Relaxed structures from a DFT study of Si at the coincidence interface of Mo(110) with O-terminated α-quartz SiO2(0001)

They can include metastable forms and reference structures, such as a clean host or a free molecule. Learned potentials proposed many of the starting structures, and made any amorphous part.

A periodic cell (Mo100O72Si31), relaxed in r2SCAN with the first 35 atoms held:
203
Lattice="-5.4572 7.7176 0 -11.8239 -5.1451 0 0.0711 -0.8247 23.7967" pbc="T T T"
Mo -11.497 -1.322 0.016
Mo -6.066 6.372 0.036
Mo -10.755 -3.882 0.142
Mo -14.227 -1.244 0.085
Mo -3.311 -1.147 0.101
Mo -9.755 1.146 0.109
Mo -10.728 4.047 0.104
Mo -8.928 -1.288 0.152
Mo -15.163 1.236 0.177
Mo -4.249 1.394 0.173
Mo -5.194 3.97 0.153
Si -12.531 -2.792 21.05
Si -7.523 -2.19 21.165
Si -2.848 -1.933 21.163
Si -14.877 1.474 21.179
Si -10.098 1.715 21.177
Si -5.642 1.717 21.191
O -11.284 -2.181 21.86
O -13.486 1.748 22.001
O -7.02 1.66 22.048
O -8.462 -3.113 22.134
O -4.182 -2.129 22.053
O -1.855 1.932 22.136
O -6.837 -1.115 22.19
O -10.925 0.724 22.181
O -9.459 2.805 22.216
O -1.784 -1.354 22.317
O -4.506 1.902 22.337
O -16.039 1.476 22.351
Mo -13.236 3.101 23.634
Mo -7.103 0.399 23.694
Mo -1.542 0.508 23.728
Mo -12.432 0.595 23.664
Mo -7.851 2.904 23.659
Mo -5.852 -2.061 23.792
Mo -11.588 2.62 2.147
Mo -11.582 -5.102 2.213
Mo -9.725 -2.565 2.229
Mo -13.323 0.014 2.233
Mo -10.667 0.046 2.246
Mo -5.205 0.038 2.21
Mo -14.251 2.583 2.2
Mo -8.796 2.592 2.159
Mo -6.124 2.619 2.207
Mo -3.339 2.595 2.225
Mo -9.717 5.158 2.219
Mo -7.021 5.185 2.211
Mo -12.47 -2.541 2.255
Mo -7.022 -2.511 2.252
Mo -7.892 -0.005 2.252
Mo -2.43 0.03 2.285
Mo -4.256 5.174 2.266
Mo -9.745 1.321 4.443
Mo -10.625 3.879 4.439
Mo -10.636 -3.842 4.467
Mo -14.273 -1.252 4.481
Mo -11.543 -1.278 4.484
Mo -6.085 -1.27 4.455
Mo -3.373 -1.254 4.467
Mo -8.84 -1.244 4.47
Mo -15.185 1.321 4.461
Mo -12.449 1.318 4.463
Mo -7.011 1.314 4.457
Mo -4.28 1.315 4.476
Mo -1.547 1.316 4.469
Mo -13.359 3.888 4.461
Mo -7.922 3.879 4.457
Mo -5.186 3.878 4.459
Mo -6.094 6.443 4.477
Mo -11.546 -5.096 6.686
Mo -7.007 -2.551 6.672
Mo -12.456 -2.543 6.697
Mo -9.731 -2.543 6.71
Mo -13.366 0.013 6.685
Mo -10.648 0.028 6.71
Mo -7.916 0.018 6.673
Mo -5.187 0.036 6.682
Mo -2.444 0.028 6.696
Mo -14.284 2.602 6.684
Mo -11.548 2.595 6.694
Mo -8.826 2.603 6.683
Mo -6.104 2.607 6.689
Mo -3.367 2.603 6.696
Mo -9.745 5.173 6.704
Mo -7.001 5.177 6.686
Mo -4.273 5.166 6.694
Mo -10.618 -3.814 8.927
Mo -14.298 -1.276 8.935
Mo -6.119 -1.272 8.925
Mo -3.378 -1.256 8.923
Mo -8.858 -1.228 8.938
Mo -15.184 1.312 8.9
Mo -12.467 1.313 8.876
Mo -7.015 1.329 8.896
Mo -4.219 1.28 8.89
Mo -13.368 3.859 8.937
Mo -10.639 3.869 8.931
Mo -5.187 3.906 8.945
Mo -6.1 6.466 8.876
Mo -11.577 -1.254 9.019
Mo -9.703 1.291 8.953
Mo -1.521 1.33 8.996
Mo -7.949 3.903 8.959
Mo -5.192 0.04 10.94
Mo -11.474 -5.114 11.026
Mo -7.109 -2.444 11.048
Si -7.783 0.005 11.001
Mo -13.428 0.073 11.048
Mo -5.97 2.416 11.034
Mo -11.531 2.459 10.97
Mo -7.018 5.347 10.96
Mo -14.228 2.588 11.146
Mo -4.329 5.193 11.12
Mo -9.527 -2.486 11.203
Mo -10.871 -0.042 11.175
Mo -2.279 0.075 11.174
Mo -3.541 2.531 11.204
Mo -8.833 2.793 11.199
Mo -9.804 4.965 11.289
O -8.621 0.684 12.402
O -10.195 -4.102 12.511
O -14.723 -0.97 12.488
O -4.121 -0.859 12.514
O -12.709 2.691 12.727
O -7.212 2.909 12.66
O -5.813 5.112 12.696
O -5.93 -2.774 12.805
O -10.093 -1.316 12.81
O -0.632 0.143 12.83
O -2.981 1.363 12.827
O -12.44 -0.056 12.856
Si -9.165 -0.263 13.643
Si -6.473 3.982 13.644
Si -13.595 -0.795 13.712
Si -3.687 0.184 13.698
Si -11.967 3.732 13.731
Si -11.163 -4.699 13.757
O -13.064 -2.184 14.292
O -15.747 1.776 14.287
O -7.946 -0.918 14.465
O -5.31 3.225 14.465
O -4.933 0.655 14.605
O -10.755 3.05 14.567
O -2.628 -0.528 14.677
O -10.069 0.552 14.685
O -7.518 4.611 14.689
O -7.604 -3.468 14.811
O -14.21 -0.088 15.015
O -11.485 -3.92 15.135
Si -5.391 1.949 15.45
Si -7.798 -2.072 15.597
Si -15.21 1.027 15.605
Si -10.491 1.822 15.583
Si -8.052 5.847 15.565
Si -12.505 -2.783 15.675
O -4.067 -2.282 16.047
O -6.886 1.713 15.982
O -11.822 1.479 16.412
O -4.646 5.528 16.385
O -9.126 -2.135 16.481
O -6.557 -1.788 16.568
O -11.684 -1.737 16.596
O -1.884 1.815 16.604
O -9.334 2.174 16.648
O -14.379 1.935 16.656
O -4.459 2.259 16.709
O -7.137 6.167 16.846
Si -5.11 -1.984 17.23
Si -7.867 1.894 17.248
Si -10.347 -1.893 17.494
Si -12.99 1.785 17.479
Si -3.098 2.33 17.548
Si -5.678 6.057 17.512
O -4.717 -0.605 17.962
O -11.539 -5.39 18.054
O -14.727 -1.306 18.073
O -7.797 0.543 18.139
O -7.453 3.148 18.175
O -12.721 3.171 18.276
O -10.51 4.515 18.291
O -10.125 -0.552 18.372
O -10.423 -3.126 18.512
O -13.055 0.594 18.565
O -3.255 1.385 18.84
O -5.777 5.072 18.774
Si -10.945 -4.46 19.221
Si -8.788 -0.167 19.209
Si -11.511 3.663 19.236
Si -13.9 -0.587 19.262
Si -4.089 0.08 19.272
Si -6.684 3.896 19.38
O -8.213 -1.511 19.874
O -10.859 2.36 19.913
O -12.972 -1.694 19.952
O -3.011 -0.871 19.981
O -15.182 2.587 20.046
O -5.654 2.941 20.152
O -12.135 -4.146 20.258
O -5.294 0.41 20.303
O -14.851 0.045 20.413
O -8.981 0.834 20.437
O -6.428 -3.143 20.492
O -7.747 4.439 20.47

A periodic cell (Mo100O72Si31), relaxed in r2SCAN with the first 35 atoms held:
203
Lattice="-5.4572 7.7176 0 -11.8239 -5.1451 0 0.0711 -0.8247 23.7967" pbc="T T T"
Mo -11.497 -1.322 0.016
Mo -6.066 6.372 0.036
Mo -10.755 -3.882 0.142
Mo -14.227 -1.244 0.085
Mo -3.311 -1.147 0.101
Mo -9.755 1.146 0.109
Mo -10.728 4.047 0.104
Mo -8.928 -1.288 0.152
Mo -15.163 1.236 0.177
Mo -4.249 1.394 0.173
Mo -5.194 3.97 0.153
Si -12.531 -2.792 21.05
Si -7.523 -2.19 21.165
Si -2.848 -1.933 21.163
Si -14.877 1.474 21.179
Si -10.098 1.715 21.177
Si -5.642 1.717 21.191
O -11.284 -2.181 21.86
O -13.486 1.748 22.001
O -7.02 1.66 22.048
O -8.462 -3.113 22.134
O -4.182 -2.129 22.053
O -1.855 1.932 22.136
O -6.837 -1.115 22.19
O -10.925 0.724 22.181
O -9.459 2.805 22.216
O -1.784 -1.354 22.317
O -4.506 1.902 22.337
O -16.039 1.476 22.351
Mo -13.236 3.101 23.634
Mo -7.103 0.399 23.694
Mo -1.542 0.508 23.728
Mo -12.432 0.595 23.664
Mo -7.851 2.904 23.659
Mo -5.852 -2.061 23.792
Mo -11.587 2.623 2.148
Mo -11.579 -5.101 2.211
Mo -9.724 -2.561 2.231
Mo -13.32 0.018 2.234
Mo -10.666 0.049 2.249
Mo -5.204 0.043 2.208
Mo -14.248 2.59 2.204
Mo -8.796 2.597 2.159
Mo -6.124 2.619 2.208
Mo -3.338 2.599 2.229
Mo -9.717 5.161 2.219
Mo -7.017 5.185 2.21
Mo -12.467 -2.54 2.255
Mo -7.02 -2.508 2.256
Mo -7.891 -0.002 2.253
Mo -2.429 0.033 2.285
Mo -4.254 5.178 2.264
Mo -9.746 1.329 4.448
Mo -10.625 3.887 4.445
Mo -10.63 -3.83 4.478
Mo -14.27 -1.25 4.474
Mo -11.544 -1.264 4.496
Mo -6.083 -1.267 4.463
Mo -8.834 -1.234 4.475
Mo -3.366 -1.246 4.46
Mo -15.176 1.324 4.465
Mo -12.449 1.326 4.472
Mo -7.008 1.322 4.455
Mo -4.274 1.318 4.474
Mo -1.54 1.325 4.466
Mo -13.355 3.892 4.46
Mo -7.922 3.888 4.458
Mo -5.184 3.884 4.467
Mo -6.088 6.451 4.477
Mo -11.542 -5.09 6.687
Mo -12.453 -2.525 6.702
Mo -9.723 -2.538 6.714
Mo -7.006 -2.537 6.681
Mo -13.36 0.033 6.705
Mo -10.646 0.043 6.71
Mo -7.924 0.039 6.694
Mo -5.181 0.041 6.678
Mo -2.441 0.033 6.698
Mo -14.275 2.611 6.696
Mo -11.553 2.609 6.704
Mo -8.823 2.618 6.689
Mo -6.097 2.612 6.68
Mo -3.353 2.612 6.694
Mo -9.732 5.173 6.697
Mo -6.997 5.183 6.686
Mo -4.26 5.174 6.692
Mo -10.635 -3.789 8.923
Mo -14.277 -1.258 8.947
Mo -6.081 -1.264 8.909
Mo -8.861 -1.215 8.915
Mo -3.37 -1.247 8.911
Mo -15.185 1.338 8.908
Mo -12.445 1.335 8.918
Mo -7.008 1.346 8.898
Mo -4.228 1.299 8.887
Mo -7.927 3.904 8.947
Mo -5.169 3.916 8.935
Mo -6.082 6.47 8.877
Mo -11.553 -1.249 9.043
Mo -9.755 1.34 8.984
Mo -1.51 1.334 8.999
Mo -13.374 3.899 8.975
Mo -10.627 3.904 8.961
Mo -5.195 0.06 10.947
Mo -7.005 5.325 10.938
Mo -11.491 -5.118 11.032
Mo -7.868 -0.002 10.987
Mo -13.425 0.111 11.037
Mo -5.973 2.442 11.035
Si -11.429 2.506 10.954
Mo -7.125 -2.351 11.1
Mo -2.308 0.063 11.136
Mo -14.304 2.583 11.058
Mo -4.298 5.191 11.127
Mo -9.624 -2.454 11.221
Mo -10.783 -0.013 11.216
Mo -3.518 2.549 11.205
Mo -8.852 2.758 11.279
Mo -9.783 4.975 11.288
O -12.442 2.784 12.405
O -10.183 -4.103 12.511
O -14.684 -0.957 12.499
O -4.076 -0.818 12.481
O -8.892 0.812 12.611
O -7.213 2.914 12.668
O -5.795 5.097 12.68
O -5.822 -2.727 12.809
O -0.619 0.109 12.841
O -2.945 1.39 12.832
O -10.2 -1.351 12.883
O -12.456 0.097 12.865
Si -11.838 3.713 13.64
Si -6.462 3.988 13.645
Si -13.558 -0.738 13.715
Si -9.297 -0.295 13.746
Si -3.659 0.21 13.691
Si -11.151 -4.709 13.755
O -12.963 -2.117 14.255
O -15.709 1.781 14.285
O -8.013 -0.985 14.45
O -10.71 2.918 14.482
O -5.297 3.222 14.453
O -4.919 0.659 14.593
O -7.552 -3.55 14.668
O -2.627 -0.528 14.678
O -7.489 4.622 14.702
O -10.171 0.383 14.915
O -14.197 -0.085 15.042
O -11.504 -3.943 15.131
Si -5.396 1.948 15.436
Si -7.804 -2.183 15.522
Si -12.493 -2.768 15.646
Si -15.213 1.027 15.618
Si -10.505 1.784 15.633
Si -8.049 5.851 15.57
O -4.062 -2.302 16.042
O -6.899 1.716 15.952
O -9.118 -2.327 16.427
O -4.667 5.537 16.375
O -6.565 -1.881 16.495
O -11.856 1.6 16.465
O -1.92 1.862 16.529
O -11.658 -1.77 16.603
O -14.416 1.945 16.687
O -9.328 2.185 16.657
O -4.494 2.263 16.715
O -7.152 6.181 16.862
Si -5.133 -2.024 17.207
Si -7.851 1.91 17.24
Si -10.299 -1.949 17.459
Si -13.038 1.818 17.529
Si -3.114 2.328 17.522
Si -5.687 6.071 17.515
O -11.547 -5.371 18.045
O -4.775 -0.646 17.961
O -14.747 -1.32 18.086
O -7.746 0.571 18.148
O -7.431 3.174 18.152
O -10.034 -0.575 18.272
O -10.543 4.473 18.265
O -12.797 3.188 18.358
O -10.409 -3.119 18.545
O -13.07 0.586 18.568
O -3.249 1.337 18.782
O -5.769 5.091 18.783
Si -10.948 -4.459 19.225
Si -8.755 -0.165 19.183
Si -4.108 0.057 19.248
Si -13.912 -0.598 19.268
Si -11.533 3.661 19.256
Si -6.675 3.905 19.377
O -12.975 -1.699 19.95
O -8.194 -1.508 19.865
O -10.879 2.356 19.922
O -3.029 -0.888 19.967
O -15.188 2.574 20.041
O -5.653 2.942 20.15
O -12.138 -4.15 20.264
O -5.292 0.417 20.292
O -14.854 0.038 20.423
O -9.001 0.828 20.411
O -6.404 -3.126 20.509
O -7.742 4.438 20.469

A periodic cell (Mo100O72Si31), relaxed in r2SCAN with the first 35 atoms held:
203
Lattice="-5.4572 7.7176 0 -11.8239 -5.1451 0 0.0711 -0.8247 23.7967" pbc="T T T"
Mo -11.497 -1.322 0.016
Mo -6.066 6.372 0.036
Mo -10.755 -3.882 0.142
Mo -14.227 -1.244 0.085
Mo -3.311 -1.147 0.101
Mo -9.755 1.146 0.109
Mo -10.728 4.047 0.104
Mo -8.928 -1.288 0.152
Mo -15.163 1.236 0.177
Mo -4.249 1.394 0.173
Mo -5.194 3.97 0.153
Si -12.531 -2.792 21.05
Si -7.523 -2.19 21.165
Si -2.848 -1.933 21.163
Si -14.877 1.474 21.179
Si -10.098 1.715 21.177
Si -5.642 1.717 21.191
O -11.284 -2.181 21.86
O -13.486 1.748 22.001
O -7.02 1.66 22.048
O -8.462 -3.113 22.134
O -4.182 -2.129 22.053
O -1.855 1.932 22.136
O -6.837 -1.115 22.19
O -10.925 0.724 22.181
O -9.459 2.805 22.216
O -1.784 -1.354 22.317
O -4.506 1.902 22.337
O -16.039 1.476 22.351
Mo -13.236 3.101 23.634
Mo -7.103 0.399 23.694
Mo -1.542 0.508 23.728
Mo -12.432 0.595 23.664
Mo -7.851 2.904 23.659
Mo -5.852 -2.061 23.792
Mo -11.59 2.619 2.145
Mo -11.584 -5.105 2.21
Mo -9.728 -2.565 2.227
Mo -13.325 0.016 2.231
Mo -10.671 0.045 2.245
Mo -5.21 0.037 2.205
Mo -14.253 2.587 2.2
Mo -8.8 2.591 2.153
Mo -6.126 2.617 2.204
Mo -3.343 2.596 2.224
Mo -9.719 5.158 2.216
Mo -7.022 5.181 2.208
Mo -12.471 -2.54 2.254
Mo -7.027 -2.511 2.25
Mo -7.897 -0.004 2.25
Mo -2.43 0.03 2.279
Mo -4.256 5.176 2.264
Mo -6.092 -1.274 4.448
Mo -9.75 1.324 4.446
Mo -7.017 1.316 4.448
Mo -10.635 3.874 4.433
Mo -7.922 3.882 4.448
Mo -10.637 -3.833 4.477
Mo -11.547 -1.271 4.48
Mo -3.378 -1.257 4.454
Mo -14.276 -1.249 4.484
Mo -8.842 -1.24 4.469
Mo -15.19 1.317 4.463
Mo -12.459 1.32 4.465
Mo -4.285 1.316 4.467
Mo -1.551 1.318 4.457
Mo -13.365 3.883 4.46
Mo -5.192 3.876 4.46
Mo -6.092 6.443 4.473
Mo -11.552 -5.103 6.67
Mo -9.74 -2.553 6.712
Mo -7.016 -2.556 6.676
Mo -12.456 -2.534 6.694
Mo -13.375 0.018 6.692
Mo -10.66 0.033 6.706
Mo -7.925 0.017 6.676
Mo -5.202 0.034 6.659
Mo -2.446 0.032 6.657
Mo -14.298 2.601 6.699
Mo -11.567 2.598 6.7
Mo -8.83 2.599 6.687
Mo -6.106 2.605 6.688
Mo -3.378 2.608 6.681
Mo -9.75 5.151 6.665
Mo -7.003 5.164 6.674
Mo -4.283 5.175 6.708
Mo -3.424 -1.315 8.822
Mo -14.295 -1.262 8.937
Mo -6.103 -1.298 8.896
Mo -8.874 -1.226 8.917
Mo -15.21 1.329 8.908
Mo -12.481 1.317 8.898
Mo -9.721 1.313 8.934
Mo -7.012 1.335 8.912
Mo -4.245 1.291 8.854
Mo -1.519 1.369 8.859
Mo -10.651 3.856 8.948
Mo -6.116 6.472 8.882
Mo -10.649 -3.808 8.964
Mo -11.574 -1.249 9.037
Mo -13.406 3.874 8.969
Mo -7.943 3.901 8.973
Mo -5.163 3.885 8.967
Si -2.437 0.007 10.685
Mo -7.061 5.337 10.943
Mo -7.882 0.004 10.967
Mo -5.187 0.002 10.957
Mo -11.547 2.468 10.963
Mo -11.63 -5.178 11.117
Mo -7.131 -2.408 11.095
Mo -13.465 0.066 11.053
Mo -5.963 2.425 11.052
Mo -4.31 5.23 11.13
Mo -9.605 -2.476 11.234
Mo -10.824 -0.013 11.217
Mo -14.313 2.576 11.166
Mo -3.455 2.34 11.28
Mo -8.81 2.788 11.259
Mo -9.8 5.026 11.281
O -14.699 -0.987 12.481
O -10.1 -4.026 12.561
O -4.285 -0.844 12.596
O -8.948 0.814 12.557
O -5.808 4.94 12.617
O -12.771 2.736 12.675
O -7.228 2.792 12.713
O -5.942 -2.826 12.792
O -10.196 -1.346 12.872
O -12.467 0.012 12.852
O -0.452 0.04 12.992
O -3.163 1.551 13.086
Si -13.574 -0.808 13.717
Si -9.313 -0.273 13.733
Si -3.731 0.194 13.733
Si -11.995 3.7 13.734
Si -6.481 3.894 13.659
Si -10.992 -4.662 13.836
O -12.926 -2.164 14.254
O -15.5 1.858 14.337
O -8.015 -0.919 14.449
O -10.806 2.933 14.525
O -5.315 3.163 14.485
O -2.629 -0.567 14.633
O -7.509 4.588 14.673
O -7.594 -3.464 14.829
O -4.952 0.56 14.752
O -10.198 0.409 14.886
O -14.202 -0.163 15.057
O -11.389 -3.897 15.208
Si -5.397 1.908 15.499
Si -8.061 5.829 15.535
Si -7.808 -2.055 15.595
Si -15.159 0.996 15.647
Si -10.54 1.788 15.642
Si -12.469 -2.775 15.669
O -4.074 -2.312 16.031
O -6.909 1.721 16.009
O -4.681 5.555 16.32
O -9.119 -2.138 16.505
O -6.555 -1.746 16.543
O -11.856 1.538 16.51
O -1.907 1.848 16.539
O -11.697 -1.731 16.637
O -9.354 2.197 16.651
O -14.402 1.86 16.781
O -4.491 2.289 16.764
O -7.163 6.151 16.832
Si -5.112 -1.967 17.206
Si -7.894 1.901 17.263
Si -10.349 -1.9 17.509
Si -3.09 2.348 17.533
Si -5.697 6.053 17.481
Si -13.009 1.797 17.59
O -4.694 -0.597 17.945
O -11.573 -5.399 18.055
O -14.703 -1.286 18.068
O -7.822 0.546 18.147
O -7.488 3.145 18.204
O -10.544 4.539 18.28
O -10.137 -0.565 18.4
O -12.766 3.199 18.363
O -10.423 -3.144 18.516
O -13.024 0.608 18.676
O -5.767 5.049 18.733
O -3.213 1.386 18.823
Si -10.959 -4.475 19.216
Si -8.796 -0.176 19.219
Si -13.904 -0.59 19.29
Si -4.069 0.092 19.256
Si -11.507 3.686 19.258
Si -6.68 3.897 19.376
O -8.199 -1.523 19.864
O -10.826 2.38 19.904
O -12.979 -1.706 19.957
O -3.01 -0.868 19.984
O -15.191 2.566 20.034
O -5.651 2.949 20.161
O -12.132 -4.152 20.27
O -5.279 0.424 20.287
O -14.866 0.027 20.442
O -6.399 -3.136 20.532
O -8.986 0.808 20.462
O -7.731 4.447 20.476

A periodic cell (Mo100O72Si31), relaxed in r2SCAN with the first 35 atoms held:
203
Lattice="-5.4572 7.7176 0 -11.8239 -5.1451 0 0.0711 -0.8247 23.7967" pbc="T T T"
Mo -11.497 -1.322 0.016
Mo -6.066 6.372 0.036
Mo -10.755 -3.882 0.142
Mo -14.227 -1.244 0.085
Mo -3.311 -1.147 0.101
Mo -9.755 1.146 0.109
Mo -10.728 4.047 0.104
Mo -8.928 -1.288 0.152
Mo -15.163 1.236 0.177
Mo -4.249 1.394 0.173
Mo -5.194 3.97 0.153
Si -12.531 -2.792 21.05
Si -7.523 -2.19 21.165
Si -2.848 -1.933 21.163
Si -14.877 1.474 21.179
Si -10.098 1.715 21.177
Si -5.642 1.717 21.191
O -11.284 -2.181 21.86
O -13.486 1.748 22.001
O -7.02 1.66 22.048
O -8.462 -3.113 22.134
O -4.182 -2.129 22.053
O -1.855 1.932 22.136
O -6.837 -1.115 22.19
O -10.925 0.724 22.181
O -9.459 2.805 22.216
O -1.784 -1.354 22.317
O -4.506 1.902 22.337
O -16.039 1.476 22.351
Mo -13.236 3.101 23.634
Mo -7.103 0.399 23.694
Mo -1.542 0.508 23.728
Mo -12.432 0.595 23.664
Mo -7.851 2.904 23.659
Mo -5.852 -2.061 23.792
Mo -11.588 2.62 2.148
Mo -11.581 -5.102 2.215
Mo -9.724 -2.566 2.227
Mo -13.323 0.015 2.229
Mo -10.665 0.046 2.244
Mo -5.202 0.038 2.209
Mo -14.25 2.587 2.199
Mo -8.793 2.596 2.152
Mo -6.119 2.618 2.205
Mo -3.335 2.594 2.228
Mo -9.716 5.158 2.215
Mo -7.018 5.186 2.21
Mo -12.468 -2.541 2.256
Mo -7.021 -2.51 2.252
Mo -7.892 -0.003 2.252
Mo -2.426 0.028 2.279
Mo -4.252 5.175 2.264
Mo -9.743 1.321 4.444
Mo -10.623 3.881 4.436
Mo -7.918 3.881 4.449
Mo -10.629 -3.839 4.471
Mo -14.269 -1.251 4.478
Mo -11.542 -1.276 4.471
Mo -6.08 -1.272 4.452
Mo -3.365 -1.25 4.465
Mo -8.832 -1.245 4.462
Mo -15.177 1.316 4.468
Mo -12.451 1.323 4.456
Mo -7.009 1.312 4.451
Mo -4.268 1.315 4.472
Mo -1.542 1.32 4.468
Mo -13.364 3.891 4.464
Mo -5.183 3.877 4.462
Mo -6.087 6.449 4.477
Mo -11.541 -5.094 6.687
Mo -6.997 -2.551 6.67
Mo -12.445 -2.537 6.689
Mo -9.735 -2.532 6.718
Mo -13.345 0.014 6.689
Mo -10.642 0.035 6.679
Mo -7.905 0.018 6.668
Mo -5.179 0.034 6.684
Mo -2.43 0.034 6.702
Mo -14.277 2.599 6.684
Mo -11.548 2.606 6.684
Mo -8.818 2.609 6.678
Mo -6.092 2.608 6.677
Mo -3.359 2.601 6.688
Mo -9.73 5.169 6.687
Mo -6.989 5.177 6.685
Mo -4.266 5.176 6.686
Mo -10.604 -3.823 8.932
Mo -14.313 -1.27 8.903
Mo -8.865 -1.253 8.901
Mo -6.082 -1.281 8.894
Mo -3.353 -1.249 8.916
Mo -15.174 1.322 8.892
Mo -12.455 1.308 8.868
Mo -9.722 1.295 8.894
Mo -7.011 1.34 8.891
Mo -4.222 1.283 8.893
Mo -10.617 3.871 8.944
Mo -7.928 3.892 8.941
Mo -5.167 3.908 8.933
Mo -6.078 6.47 8.87
Si -11.598 -1.273 9.005
Mo -1.488 1.376 9.017
Mo -13.355 3.867 8.952
Mo -7.912 -0.001 10.948
Mo -5.2 0.032 10.936
Mo -6.989 5.322 10.933
Mo -11.468 -5.126 11.025
Mo -13.368 0.027 10.983
Mo -11.495 2.43 10.962
Mo -5.969 2.436 11.043
Mo -7.124 -2.392 11.104
Mo -4.28 5.205 11.117
Mo -9.53 -2.522 11.236
Mo -10.761 0.023 11.168
Mo -2.253 0.085 11.163
Mo -3.529 2.537 11.203
Mo -14.196 2.579 11.15
Mo -8.767 2.797 11.274
Mo -9.757 4.964 11.259
O -10.18 -4.154 12.519
O -14.702 -0.972 12.478
O -4.115 -0.845 12.49
O -8.973 0.799 12.553
O -12.689 2.661 12.711
O -7.181 2.827 12.732
O -5.798 5.055 12.663
O -5.894 -2.83 12.776
O -12.415 -0.065 12.814
O -0.637 0.129 12.825
O -2.967 1.368 12.817
O -10.15 -1.409 12.861
Si -13.57 -0.773 13.694
Si -9.324 -0.3 13.727
Si -3.682 0.191 13.684
Si -11.941 3.69 13.722
Si -6.454 3.959 13.656
Si -11.172 -4.715 13.758
O -13.073 -2.165 14.3
O -15.794 1.745 14.304
O -8.016 -0.905 14.466
O -10.745 2.957 14.539
O -5.278 3.246 14.5
O -4.933 0.666 14.581
O -2.636 -0.528 14.67
O -7.502 4.619 14.677
O -7.561 -3.463 14.792
O -10.225 0.393 14.866
O -14.162 -0.033 14.995
O -11.486 -3.91 15.12
Si -5.376 1.948 15.453
Si -7.797 -2.07 15.577
Si -15.206 1.024 15.615
Si -10.523 1.78 15.631
Si -8.044 5.846 15.558
Si -12.5 -2.773 15.671
O -6.871 1.716 15.985
O -4.052 -2.295 16.052
O -4.618 5.497 16.412
O -9.103 -2.193 16.49
O -6.543 -1.756 16.525
O -11.848 1.57 16.499
O -11.668 -1.74 16.594
O -1.867 1.815 16.61
O -9.322 2.153 16.637
O -14.409 1.961 16.669
O -4.443 2.228 16.716
O -7.116 6.171 16.827
Si -5.116 -1.987 17.216
Si -7.857 1.891 17.246
Si -10.33 -1.906 17.487
Si -13.044 1.827 17.532
Si -5.668 6.05 17.514
Si -3.085 2.317 17.554
O -4.717 -0.619 17.966
O -11.536 -5.391 18.051
O -14.728 -1.317 18.082
O -7.775 0.546 18.147
O -7.458 3.154 18.171
O -10.102 -0.554 18.349
O -10.552 4.499 18.264
O -12.795 3.201 18.354
O -10.43 -3.121 18.525
O -13.095 0.612 18.59
O -3.244 1.373 18.845
O -5.787 5.077 18.783
Si -10.95 -4.461 19.221
Si -8.778 -0.167 19.203
Si -13.915 -0.591 19.276
Si -4.089 0.073 19.273
Si -11.53 3.669 19.252
Si -6.69 3.895 19.381
O -8.209 -1.514 19.871
O -10.866 2.365 19.916
O -12.972 -1.688 19.959
O -3.009 -0.879 19.977
O -15.189 2.581 20.045
O -5.658 2.937 20.148
O -12.141 -4.147 20.259
O -5.29 0.408 20.305
O -14.867 0.034 20.43
O -8.986 0.832 20.432
O -6.403 -3.125 20.511
O -7.75 4.433 20.476
